Relaxed structures from a DFT study of Ag in place of Li at the 180° domain wall on (11-20) in R3c LiNbO3

They can include metastable forms and reference structures, such as a clean host or a free molecule. Learned potentials proposed many of the starting structures, and made any amorphous part.

The defect with the wall at one place (AgLi43Nb44O132), relaxed in r2SCAN+rVV10:
220
Lattice="9.2254 2.9541 0 -9.2254 5.9081 0 4.6119 1.4767 28.1051" pbc="T T T"
O -1.582 2.252 0.309
O -6.197 5.216 0.316
O 3.042 4.9 0.358
O -1.573 7.849 0.354
O 3.135 2.048 0.637
O -1.475 4.995 0.636
Nb -2.822 3.517 1.323
Nb 4.086 3.537 1.258
Li 0.182 3.574 1.347
Li 7.037 3.574 1.305
Nb -7.432 6.461 1.313
Li -4.44 6.526 1.343
Nb -0.529 6.493 1.254
Li 2.426 6.53 1.31
O 5.46 4.986 1.975
O 0.841 7.939 1.975
O 5.442 2.271 2.217
O 0.831 5.227 2.219
O 0.869 1.933 2.276
O -3.745 4.89 2.276
O -1.431 3.396 2.832
O -6.045 6.351 2.837
O 3.171 3.752 2.935
O -1.445 6.704 2.935
O 7.774 3.508 3.163
O 3.164 6.463 3.165
Nb -0.531 2.031 3.827
Li 2.474 2.076 3.817
Nb -5.149 4.99 3.834
Li -2.134 5.03 3.821
Nb 1.767 4.989 3.844
Nb -2.847 7.942 3.842
Li 0.136 7.936 3.847
Li 4.749 4.985 3.85
O 0.866 3.491 4.513
O -3.748 6.445 4.514
O 0.866 0.772 4.739
O -3.746 3.729 4.737
O 5.506 3.399 4.831
O 0.895 6.354 4.833
O 3.201 4.876 5.388
O -1.413 7.832 5.386
O -1.438 2.253 5.476
O -6.053 5.203 5.482
O 3.172 2.013 5.705
O -1.44 4.969 5.704
Nb -2.838 3.51 6.384
Li 0.167 3.549 6.395
Nb 4.076 3.511 6.371
Li 7.055 3.51 6.367
Nb -7.452 6.464 6.386
Li -4.44 6.505 6.402
Nb -0.539 6.47 6.369
Li 2.445 6.462 6.367
O 5.473 4.983 7.052
O 0.859 7.937 7.054
O 5.478 2.272 7.285
O 0.864 5.222 7.282
O 0.877 1.919 7.381
O -3.735 4.87 7.384
O -1.435 3.409 7.942
O -6.049 6.362 7.942
O 3.144 3.747 8.003
O -1.472 6.7 7.999
O 7.766 3.507 8.241
O 3.154 6.458 8.245
Nb -0.512 2.033 8.9
Li 2.489 2.093 8.872
Nb -5.126 4.988 8.902
Li -2.124 5.047 8.87
Nb 1.783 5.009 8.95
Li 4.741 5.05 8.906
Li 0.125 8.004 8.908
Nb 6.399 2.055 8.96
O 0.835 3.518 9.578
O -3.78 6.473 9.581
O 5.356 3.417 9.865
O 9.954 3.729 9.901
O 0.744 6.372 9.857
O 5.336 6.685 9.908
O 3.068 4.85 10.501
O 7.67 5.167 10.536
O -1.541 7.808 10.49
O 3.057 8.123 10.537
O 2.968 2.109 10.816
O -1.648 5.066 10.815
Nb -2.595 3.575 11.437
Nb -7.212 6.531 11.438
Li 1.325 3.549 11.513
Li 8.281 3.53 11.489
Nb 4.309 3.605 11.494
Li -3.296 6.496 11.522
Nb -0.292 6.548 11.496
Li 3.669 6.49 11.493
O 5.255 5.083 12.158
O 0.64 8.039 12.156
O 0.659 1.901 12.38
O -3.954 4.841 12.404
O 0.63 5.174 12.439
O 5.227 2.223 12.459
O 2.922 3.707 13.019
O -1.692 6.668 13.008
O -1.698 3.367 13.123
O -6.3 6.305 13.119
O 7.557 3.614 13.36
O 2.946 6.557 13.36
Li 3.616 2.076 13.999
Li -0.988 5.028 13.983
Nb 2.033 5.067 14.023
Li 5.966 5.091 14.025
Nb 8.962 5.082 14.011
Nb -2.594 8.029 14
Li 1.346 8.038 14.036
Nb 4.337 8.028 14.025
O 0.614 3.637 14.696
O -4.011 6.584 14.69
O 5.24 3.405 14.928
O 0.602 6.315 14.875
O 9.877 3.772 14.979
O 5.22 6.679 15.043
O 7.536 5.189 15.609
O 2.927 8.146 15.6
O 2.92 4.865 15.673
O -1.744 7.785 15.655
O 2.928 2.164 15.897
O -1.698 5.087 15.897
Nb -0.305 6.477 16.522
Li 8.252 3.543 16.553
Li 1.354 3.583 16.586
Nb 4.352 3.575 16.579
Li -3.294 6.548 16.578
Li 3.64 6.532 16.578
Nb 6.631 6.514 16.578
Nb 2.06 9.503 16.576
O 0.555 8.092 16.979
O 5.232 5.101 17.257
O 9.858 4.851 17.517
O 5.251 7.826 17.515
O 5.238 2.257 17.574
O 0.64 5.233 17.565
O 2.921 3.705 18.156
O 7.531 6.365 18.249
O -1.672 6.682 18.156
O 2.979 9.33 18.207
O 7.54 3.621 18.493
O 2.978 6.551 18.488
Nb 8.922 5.112 19.133
Ag 0.855 8.022 19.142
Li 3.651 2.108 19.163
Nb 2.066 5.047 19.155
Li -0.984 5.078 19.207
Li 5.92 5.066 19.183
Nb -2.566 8.002 19.165
Nb 4.346 8.012 19.153
O 0.638 3.622 19.79
O -3.983 6.588 19.812
O 5.234 3.385 20.073
O 0.566 6.121 20.183
O 5.218 6.689 20.167
O 9.772 3.917 20.338
O 7.487 5.226 20.722
O 2.945 4.864 20.804
O -1.664 7.825 20.805
O 2.977 8.186 20.778
O 2.93 2.154 21.075
O -1.745 5.114 21.101
Li 1.335 3.579 21.726
Nb 4.352 3.572 21.728
Li 8.251 3.619 21.719
Li -3.3 6.512 21.734
Li 3.647 6.539 21.737
Nb 6.629 6.532 21.75
Nb -0.305 6.514 21.816
Nb 2.056 9.492 21.752
O 5.221 5.099 22.406
O 0.636 8.04 22.391
O 5.229 2.232 22.714
O 9.88 4.889 22.72
O 5.202 7.808 22.661
O 0.586 5.161 22.776
O 2.92 3.732 23.288
O -1.713 6.671 23.306
O 7.534 6.336 23.406
O 2.921 9.315 23.419
O 7.545 3.624 23.622
O 2.911 6.581 23.63
Li 3.647 2.137 24.292
Nb 6.634 2.143 24.306
Li 5.919 5.047 24.312
Li -0.968 5.071 24.313
Nb 2.037 5.064 24.292
Nb 8.947 5.09 24.316
Li 1.316 7.995 24.314
Nb 4.325 8.033 24.311
O 0.63 3.618 25.001
O -3.98 6.563 24.966
O 5.232 3.357 25.193
O 0.62 6.325 25.209
O 9.826 3.711 25.321
O 5.222 6.672 25.308
O 2.967 4.841 25.923
O 7.525 5.177 25.878
O -1.651 7.799 25.919
O 2.921 8.132 25.869
O 12.172 5.082 26.165
O 7.555 8.042 26.174
Li 1.361 3.539 26.842
Li 8.233 3.543 26.799
Nb 11.221 3.6 26.818
Li -3.25 6.486 26.828
Li 3.615 6.497 26.798
Nb 6.614 6.552 26.826
Nb 4.311 3.576 26.89
Nb -0.285 6.53 26.878
O 5.264 5.066 27.505
O 0.653 8.022 27.513
O 5.362 2.217 27.782
O 9.988 4.86 27.833
O 0.75 5.173 27.789
O 5.369 7.812 27.83

The defect with the wall at one place (AgLi43Nb44O132), relaxed in r2SCAN+rVV10:
220
Lattice="9.2254 2.9541 0 -9.2254 5.9081 0 4.6119 1.4767 28.1051" pbc="T T T"
O -1.567 2.263 0.282
O 3.056 4.901 0.319
O -6.183 5.213 0.273
O -1.555 7.855 0.319
O 3.15 2.049 0.598
O -1.466 5.006 0.599
Nb 4.096 3.542 1.222
Nb -0.515 6.495 1.223
Nb -2.809 3.513 1.278
Li 0.174 3.569 1.298
Li 7.058 3.58 1.277
Nb -7.433 6.477 1.279
Li -4.429 6.53 1.307
Li 2.445 6.539 1.274
O 5.471 4.987 1.94
O 0.861 7.939 1.938
O 0.871 1.942 2.22
O 5.456 2.275 2.187
O -3.726 4.892 2.241
O 0.843 5.215 2.163
O -1.42 3.407 2.8
O -6.032 6.355 2.791
O 3.199 3.748 2.906
O -1.425 6.717 2.902
O 7.781 3.511 3.143
O 3.17 6.456 3.143
Nb -0.532 2.048 3.807
Li 2.49 2.087 3.768
Nb -5.131 4.995 3.785
Li -2.114 5.04 3.784
Nb 1.763 4.989 3.795
Li 4.759 4.981 3.809
Li 0.157 7.94 3.819
Nb -2.837 7.953 3.81
O 0.885 3.48 4.479
O -3.715 6.441 4.472
O 0.9 0.802 4.657
O -3.739 3.712 4.711
O 5.505 3.392 4.826
O 0.849 6.3 4.761
O 3.189 4.881 5.392
O -5.983 5.238 5.438
O -1.427 7.832 5.383
O -1.42 2.251 5.455
O 3.199 2.03 5.681
O -1.428 4.953 5.681
Nb 1.805 0.641 6.308
Li 2.473 6.526 6.336
Nb -2.853 3.543 6.363
Li 0.147 3.535 6.368
Li 7.085 3.538 6.362
Nb 4.094 3.557 6.363
Li -4.431 6.479 6.361
Nb -0.56 6.476 6.36
O 0.944 7.888 6.762
O 5.493 4.969 7.04
O 0.858 1.885 7.347
O 5.475 2.245 7.297
O 0.868 5.221 7.3
O -3.739 4.861 7.356
O -1.423 3.412 7.939
O -6.054 6.343 7.938
O 3.194 3.706 8.033
O -1.479 6.65 7.99
O 7.749 3.52 8.272
O 3.185 6.45 8.277
Nb -0.567 2.072 8.941
Nb 6.379 2.061 8.937
Li -2.153 5.011 8.948
Nb 1.802 4.962 8.918
Ag 0.651 7.958 8.925
Li 2.482 2.04 8.992
Nb -5.159 5.024 8.95
Li 4.804 5.007 8.967
O 0.861 3.495 9.573
O -3.743 6.438 9.595
O 5.505 3.382 9.95
O 5.49 6.687 9.855
O 0.933 0.997 9.965
O 0.95 6.154 10.121
O 3.235 4.846 10.506
O 7.778 5.207 10.588
O -1.478 7.793 10.561
O 3.162 8.156 10.588
O 3.242 2.004 10.884
O -1.431 4.963 10.859
Li 0.163 3.54 11.51
Nb 4.094 3.54 11.534
Li 7.077 3.532 11.521
Li -4.426 6.515 11.518
Nb -0.558 6.488 11.537
Li 2.471 6.451 11.505
Nb 6.372 6.501 11.513
Nb 11.028 3.559 11.601
O 5.501 4.974 12.189
O 0.861 7.941 12.175
O 5.521 2.264 12.444
O -3.732 4.886 12.497
O 0.844 5.184 12.503
O 0.911 1.957 12.559
O -1.423 3.385 13.071
O -6.015 6.355 13.089
O 3.188 3.736 13.189
O -1.425 6.664 13.203
O 7.812 3.49 13.413
O 3.177 6.448 13.405
Li 2.464 2.046 14.097
Li -2.151 4.98 14.077
Nb 1.775 4.983 14.101
Li 4.802 5.026 14.095
Nb 8.685 5.007 14.077
Nb -2.829 7.948 14.095
Nb 4.088 7.929 14.091
Li 0.18 7.987 14.098
O -3.75 6.464 14.75
O 0.865 3.501 14.784
O 10.101 3.747 14.992
O 5.49 6.716 14.976
O 5.5 3.401 15.091
O 0.895 6.361 15.105
O 3.197 4.896 15.661
O 7.754 5.231 15.706
O -1.425 7.849 15.653
O 3.147 8.181 15.702
O -1.451 4.989 15.949
O 3.165 2.03 15.956
Nb 4.107 3.519 16.611
Li 0.135 3.579 16.626
Li 7.104 3.575 16.582
Li -4.481 6.539 16.613
Nb -0.5 6.472 16.603
Li 2.49 6.529 16.583
Nb 11.006 3.543 16.663
Nb 6.409 6.497 16.675
O 5.457 5.006 17.288
O 0.843 7.959 17.296
O 5.353 2.262 17.612
O 9.971 4.9 17.573
O 0.733 5.213 17.616
O 5.358 7.855 17.566
O 3.066 3.696 18.246
O 7.691 6.343 18.197
O -1.544 6.655 18.242
O 3.082 9.289 18.203
O 7.585 3.6 18.525
O 2.974 6.548 18.525
Nb 2.023 5.059 19.147
Nb -2.587 8.012 19.144
Li 3.682 2.065 19.198
Li -0.928 5.023 19.194
Li 5.928 5.022 19.236
Nb 8.932 5.078 19.213
Li 1.322 7.977 19.233
Nb 4.315 8.042 19.203
O 0.65 3.609 19.865
O -3.957 6.564 19.862
O 5.278 3.368 20.107
O 0.667 6.323 20.106
O 9.854 3.705 20.164
O 5.241 6.661 20.164
O 7.54 5.198 20.721
O 2.929 8.152 20.724
O 2.94 4.843 20.823
O -1.67 7.799 20.823
O 2.946 2.131 21.053
O -1.665 5.087 21.051
Li 1.362 3.609 21.739
Nb 4.343 3.605 21.733
Li 8.246 3.565 21.709
Nb 11.259 3.606 21.724
Li 3.635 6.519 21.705
Li -3.251 6.565 21.736
Nb -0.269 6.56 21.733
Nb 6.641 6.564 21.717
O 5.245 5.102 22.402
O 0.634 8.056 22.403
O 9.856 4.864 22.626
O 5.245 7.821 22.627
O 5.217 2.239 22.72
O 0.605 5.194 22.72
O 2.91 3.718 23.275
O -1.702 6.67 23.274
O 7.55 6.341 23.365
O 2.939 9.298 23.37
O 7.551 3.624 23.591
O 2.939 6.58 23.592
Li 3.668 2.133 24.255
Li 5.945 5.043 24.285
Li -0.943 5.086 24.256
Nb 2.035 5.084 24.26
Nb 8.949 5.084 24.274
Nb -2.575 8.034 24.258
Li 1.327 7.996 24.291
Nb 4.338 8.037 24.276
O 0.64 3.609 24.941
O -3.972 6.563 24.942
O 5.248 3.369 25.17
O 0.635 6.32 25.173
O 9.847 3.722 25.273
O 5.236 6.673 25.269
O 7.547 5.183 25.829
O 2.936 8.138 25.829
O 2.97 4.845 25.89
O -1.64 7.8 25.887
O 12.184 5.088 26.131
O 7.572 8.04 26.128
Li 1.372 3.543 26.795
Li 8.237 3.547 26.759
Nb 4.329 3.584 26.841
Nb 11.237 3.607 26.789
Li -3.238 6.496 26.797
Li 3.623 6.501 26.762
Nb 6.624 6.562 26.788
Nb -0.286 6.539 26.85
O 5.279 5.073 27.467
O 0.668 8.027 27.47
O 5.37 2.218 27.745
O 10.002 4.861 27.795
O 0.758 5.175 27.753
O 5.385 7.816 27.788

The defect with the wall at one place (AgLi43Nb44O132), relaxed in r2SCAN+rVV10:
220
Lattice="9.2254 2.9541 0 -9.2254 5.9081 0 4.6119 1.4767 28.1051" pbc="T T T"
O -1.582 2.257 0.295
O 3.045 4.896 0.337
O -6.194 5.209 0.295
O -1.567 7.849 0.338
O 3.138 2.043 0.618
O -1.475 4.997 0.617
Nb 4.088 3.534 1.24
Nb -0.523 6.485 1.24
Nb -2.823 3.511 1.295
Li 0.182 3.57 1.324
Li 7.041 3.574 1.287
Nb -7.429 6.461 1.303
Li -4.433 6.522 1.329
Li 2.432 6.526 1.292
O 5.458 4.984 1.957
O 0.846 7.936 1.958
O 5.444 2.27 2.2
O 0.834 5.224 2.2
O 0.869 1.933 2.256
O -3.743 4.886 2.259
O -1.432 3.399 2.815
O -6.042 6.347 2.817
O 3.17 3.749 2.916
O -1.442 6.704 2.916
O 7.773 3.509 3.142
O 3.166 6.459 3.15
Nb -0.538 2.036 3.806
Li 2.477 2.075 3.793
Nb -5.142 4.983 3.819
Li -2.14 5.027 3.804
Nb 1.768 4.987 3.83
Li 4.752 4.987 3.836
Nb -2.843 7.942 3.825
Li 0.133 7.933 3.827
O 0.865 3.488 4.494
O -3.745 6.446 4.496
O 0.862 0.765 4.706
O -3.744 3.733 4.73
O 5.505 3.399 4.814
O 0.894 6.354 4.811
O 3.2 4.871 5.372
O -1.411 7.831 5.368
O -1.443 2.248 5.456
O -6.051 5.209 5.463
O 3.169 2.01 5.683
O -1.438 4.97 5.687
Nb 1.758 0.567 6.352
Nb -2.831 3.505 6.382
Nb 4.08 3.503 6.353
Li 7.059 3.505 6.355
Li 0.162 3.554 6.38
Li -4.44 6.5 6.375
Nb -0.536 6.466 6.355
Li 2.45 6.466 6.353
O 5.47 4.98 7.039
O 0.859 7.942 7.034
O 0.864 1.93 7.336
O 5.471 2.269 7.263
O 0.875 5.227 7.257
O -3.736 4.866 7.38
O -1.433 3.41 7.921
O -6.06 6.362 7.927
O 3.142 3.733 7.989
O -1.482 6.698 7.979
O 7.762 3.504 8.24
O 3.168 6.456 8.237
Nb -0.501 2.026 8.898
Li 2.452 2.074 8.871
Nb -5.139 5.011 8.881
Li -2.129 5.032 8.853
Nb 1.8 4.993 8.925
Li 4.745 5.056 8.893
Nb -2.825 7.956 8.943
Li 0.168 8.026 8.895
O 0.827 3.533 9.571
O -3.791 6.467 9.564
O 10.01 3.796 9.824
O 0.715 6.345 9.8
O 5.351 3.422 9.853
O 5.348 6.679 9.915
O 3.065 4.86 10.501
O 7.681 5.166 10.543
O -1.598 7.789 10.482
O 3.074 8.138 10.528
O 2.973 2.137 10.799
O -1.65 5.052 10.8
Nb -2.637 3.543 11.429
Nb -0.327 6.47 11.424
Li 8.255 3.493 11.486
Li 1.343 3.552 11.516
Nb 4.317 3.586 11.478
Nb -7.188 6.546 11.456
Li -3.312 6.509 11.518
Li 3.637 6.492 11.489
O 0.618 8.065 11.87
O 5.273 5.08 12.162
O 0.676 1.872 12.418
O -3.929 4.841 12.421
O 5.25 2.246 12.464
O 0.659 5.22 12.455
O 2.933 3.704 13.032
O -1.661 6.683 13.021
O -1.676 3.385 13.137
O -6.226 6.35 13.085
O 7.571 3.601 13.376
O 2.998 6.537 13.372
Li 3.65 2.091 14.039
Nb 2.064 5.056 14.045
Nb 8.913 5.133 14.017
Nb -2.575 8.013 14.043
Ag 0.855 8.032 14.04
Nb 4.348 8.014 14.047
Li -0.998 5.066 14.082
Li 5.941 5.087 14.073
O 0.657 3.616 14.683
O -3.974 6.581 14.701
O 5.252 3.387 14.957
O 0.577 6.117 15.061
O 5.219 6.686 15.061
O 9.766 3.922 15.234
O 7.49 5.219 15.607
O 2.949 4.859 15.691
O -1.669 7.809 15.685
O 2.981 8.178 15.659
O 2.943 2.152 15.957
O -1.734 5.11 15.984
Li 1.34 3.579 16.611
Nb 4.358 3.57 16.613
Li 8.249 3.614 16.598
Li -3.295 6.515 16.612
Li 3.651 6.536 16.624
Nb 6.635 6.53 16.637
Nb 2.054 9.493 16.625
Nb -0.301 6.51 16.697
O 5.221 5.1 17.29
O 0.631 8.038 17.271
O 5.211 7.817 17.54
O 5.236 2.237 17.6
O 9.891 4.9 17.604
O 0.592 5.167 17.661
O 2.931 3.73 18.184
O -1.704 6.666 18.202
O 7.528 6.331 18.289
O 2.908 9.308 18.294
O 7.544 3.622 18.514
O 2.91 6.582 18.521
Li 3.628 2.107 19.181
Li -0.977 5.043 19.207
Nb 2.044 5.054 19.184
Li 5.942 5.068 19.19
Nb 8.967 5.071 19.203
Nb -2.581 8.035 19.193
Li 1.335 8.017 19.188
Nb 4.339 8.019 19.191
O -4.002 6.583 19.846
O 0.613 3.634 19.884
O 5.223 3.387 20.079
O 0.612 6.352 20.093
O 9.823 3.711 20.197
O 5.217 6.676 20.18
O 2.928 4.869 20.832
O 7.514 5.193 20.764
O -1.691 7.826 20.828
O 2.912 8.148 20.756
O 2.915 2.145 21.07
O -1.701 5.104 21.075
Nb 4.339 3.584 21.744
Li 8.263 3.582 21.736
Li -3.273 6.527 21.742
Nb -0.265 6.537 21.743
Li 3.645 6.535 21.733
Nb 6.648 6.538 21.741
Nb 2.033 9.491 21.735
Li 1.34 3.578 21.755
O 5.226 5.097 22.407
O 0.615 8.052 22.415
O 5.218 7.813 22.648
O 5.217 2.233 22.715
O 9.837 4.861 22.652
O 0.603 5.185 22.721
O 2.908 3.721 23.282
O -1.709 6.677 23.284
O 7.538 6.35 23.396
O 2.925 9.301 23.393
O 7.534 3.628 23.615
O 2.922 6.579 23.614
Li 3.651 2.13 24.279
Li 5.926 5.035 24.302
Li -0.96 5.086 24.277
Nb 2.033 5.075 24.283
Nb 8.943 5.078 24.293
Nb -2.58 8.029 24.28
Li 1.313 7.992 24.302
Nb 4.328 8.034 24.292
O 0.635 3.609 24.957
O -3.98 6.564 24.955
O 5.229 3.36 25.184
O 0.62 6.314 25.185
O 9.836 3.716 25.294
O 5.223 6.67 25.292
O 2.965 4.842 25.906
O 7.536 5.178 25.853
O -1.648 7.798 25.906
O 2.923 8.132 25.852
O 7.559 8.039 26.149
O 12.172 5.083 26.151
Li 1.365 3.533 26.814
Li 8.232 3.543 26.781
Nb 11.229 3.598 26.808
Li -3.251 6.488 26.816
Li 3.621 6.496 26.779
Nb 6.616 6.553 26.805
Nb 4.324 3.572 26.866
Nb -0.293 6.531 26.863
O 5.269 5.066 27.488
O 0.656 8.02 27.489
O 5.364 2.215 27.77
O 9.988 4.856 27.812
O 0.747 5.169 27.767
O 5.374 7.81 27.811

The defect with the wall at one place (AgLi43Nb44O132), relaxed in r2SCAN+rVV10:
220
Lattice="9.2254 2.9541 0 -9.2254 5.9081 0 4.6119 1.4767 28.1051" pbc="T T T"
O -1.578 2.256 0.293
O 3.042 4.898 0.339
O -6.191 5.209 0.293
O -1.57 7.852 0.34
O 3.143 2.046 0.62
O -1.471 5.001 0.619
Nb 4.087 3.542 1.238
Nb -0.524 6.495 1.236
Nb -2.815 3.513 1.301
Li 0.179 3.572 1.325
Li 7.043 3.579 1.29
Nb -7.425 6.465 1.304
Li -4.433 6.525 1.328
Li 2.434 6.531 1.292
O 5.465 4.983 1.956
O 0.852 7.936 1.957
O 5.445 2.27 2.206
O 0.832 5.224 2.204
O 0.876 1.935 2.252
O -3.735 4.888 2.254
O -1.423 3.395 2.813
O -6.035 6.346 2.813
O 3.181 3.753 2.925
O -1.432 6.707 2.925
O 7.778 3.503 3.149
O 3.169 6.454 3.151
Nb -0.527 2.031 3.811
Li 2.49 2.074 3.803
Nb -5.139 4.982 3.818
Li -2.123 5.027 3.808
Nb 1.768 4.989 3.824
Li 4.764 4.98 3.83
Nb -2.841 7.94 3.822
Li 0.151 7.932 3.828
O 0.878 3.485 4.492
O -3.734 6.44 4.495
O 0.876 0.761 4.706
O -3.734 3.719 4.718
O 5.512 3.388 4.831
O 0.898 6.346 4.824
O 3.2 4.876 5.392
O -1.412 7.831 5.392
O -1.423 2.248 5.454
O -6.036 5.202 5.454
O 3.189 2.013 5.694
O -1.423 4.969 5.699
Nb 1.761 0.577 6.368
Nb -2.835 3.519 6.375
Li 0.147 3.525 6.376
Nb 4.081 3.523 6.355
Li 7.079 3.53 6.367
Li -4.456 6.485 6.375
Nb -0.535 6.481 6.363
Li 2.462 6.49 6.356
O 5.5 4.965 7.041
O 0.887 7.921 7.041
O 0.885 1.921 7.335
O 5.496 2.247 7.289
O 0.887 5.187 7.261
O -3.709 4.872 7.354
O -1.407 3.381 7.918
O -6.023 6.346 7.904
O 3.2 3.709 8.025
O -1.428 6.673 8.021
O 3.187 6.434 8.248
O 7.802 3.479 8.262
Nb -0.534 2.031 8.939
Li 2.454 2.028 8.9
Nb -5.149 4.998 8.898
Li -2.147 4.978 8.893
Nb 1.782 4.97 8.897
Li 4.789 5.013 8.921
Nb -2.83 7.937 8.926
Li 0.202 7.994 8.941
O 0.868 3.495 9.59
O -3.734 6.442 9.585
O 10.128 3.789 9.8
O 5.482 6.682 9.83
O 5.492 3.389 9.938
O 0.835 6.299 9.864
O 3.177 4.885 10.504
O -1.447 7.824 10.502
O 3.189 8.196 10.527
O 7.762 5.211 10.565
O 3.169 2.037 10.778
O -1.454 4.943 10.774
Nb 4.118 3.534 11.449
Li 7.104 3.554 11.447
Nb -0.509 6.432 11.412
Li 2.488 6.554 11.415
Li 0.142 3.565 11.456
Nb 11.057 3.591 11.496
Li -4.457 6.514 11.467
Nb 6.374 6.498 11.494
O 0.91 7.892 11.857
O 5.457 4.989 12.147
O 0.725 1.908 12.437
O -3.864 4.876 12.431
O 5.353 2.261 12.47
O 0.736 5.229 12.466
O -6.11 6.351 13.014
O -1.544 3.407 13.076
O 3.059 3.674 13.095
O -1.534 6.659 13.08
O 7.585 3.581 13.403
O 3.014 6.512 13.37
Nb 2.036 5.037 14.007
Nb -2.612 7.983 14.011
Ag 0.771 8.064 14.014
Li 3.673 2.061 14.068
Li -0.949 5.05 14.103
Li 5.883 5.03 14.121
Nb 8.864 5.133 14.06
Nb 4.28 8.013 14.08
O 0.67 3.594 14.7
O -3.963 6.556 14.708
O 5.277 3.357 14.989
O 5.219 6.674 15.046
O 0.623 6.13 15.076
O 9.759 3.902 15.263
O 7.477 5.222 15.585
O 2.969 8.177 15.634
O 2.947 4.832 15.688
O -1.673 7.779 15.695
O 2.955 2.13 15.955
O -1.712 5.093 15.973
Li 1.343 3.615 16.614
Nb 4.342 3.588 16.616
Li 8.203 3.588 16.587
Li 3.613 6.511 16.615
Li -3.284 6.551 16.611
Nb 6.615 6.555 16.636
Nb 2.035 9.51 16.637
Nb -0.304 6.534 16.683
O 5.217 5.105 17.294
O 0.637 8.038 17.289
O 5.215 7.823 17.529
O 5.22 2.245 17.619
O 9.906 4.908 17.607
O 0.578 5.176 17.67
O 2.917 3.725 18.187
O -1.711 6.662 18.203
O 7.525 6.326 18.274
O 2.907 9.302 18.295
O 7.544 3.621 18.509
O 2.912 6.579 18.517
Li 3.635 2.109 19.175
Li -0.974 5.047 19.193
Nb 2.031 5.057 19.177
Li 5.941 5.066 19.187
Nb 8.961 5.071 19.203
Nb -2.586 8.033 19.184
Li 1.333 8.015 19.193
Nb 4.334 8.018 19.19
O -4.006 6.577 19.847
O 0.603 3.633 19.886
O 5.222 3.391 20.083
O 0.611 6.357 20.096
O 9.82 3.713 20.195
O 5.216 6.677 20.173
O 2.918 4.867 20.83
O 7.511 5.194 20.758
O -1.699 7.825 20.826
O 2.911 8.147 20.753
O 2.914 2.142 21.067
O -1.703 5.102 21.071
Nb 4.334 3.588 21.741
Li 8.253 3.58 21.733
Li -3.275 6.535 21.741
Nb -0.272 6.542 21.742
Li 3.637 6.532 21.732
Nb 6.645 6.541 21.739
Nb 2.032 9.492 21.734
Li 1.338 3.586 21.753
O 5.221 5.102 22.405
O 0.611 8.056 22.414
O 5.218 7.815 22.646
O 5.211 2.238 22.716
O 9.837 4.864 22.651
O 0.598 5.19 22.723
O 2.902 3.722 23.281
O -1.715 6.678 23.282
O 7.537 6.35 23.394
O 2.923 9.302 23.392
O 7.533 3.631 23.614
O 2.92 6.582 23.614
Li 3.651 2.135 24.276
Li 5.921 5.036 24.299
Li -0.961 5.09 24.276
Nb 2.03 5.077 24.283
Nb 8.942 5.081 24.29
Nb -2.583 8.032 24.28
Li 1.309 7.992 24.3
Nb 4.326 8.036 24.289
O 0.632 3.61 24.958
O -3.982 6.565 24.955
O 5.229 3.361 25.183
O 0.619 6.316 25.185
O 9.836 3.718 25.293
O 5.223 6.673 25.292
O 2.965 4.843 25.904
O 7.536 5.179 25.854
O -1.648 7.798 25.904
O 2.924 8.134 25.854
O 12.172 5.084 26.151
O 7.559 8.039 26.15
Li 1.367 3.537 26.816
Li 8.231 3.542 26.781
Nb 11.226 3.6 26.804
Li -3.246 6.492 26.815
Li 3.619 6.495 26.779
Nb 6.614 6.554 26.801
Nb 4.325 3.573 26.868
Nb -0.289 6.529 26.866
O 5.269 5.069 27.487
O 0.656 8.022 27.489
O 5.368 2.217 27.769
O 9.989 4.858 27.815
O 0.754 5.171 27.768
O 5.375 7.813 27.814
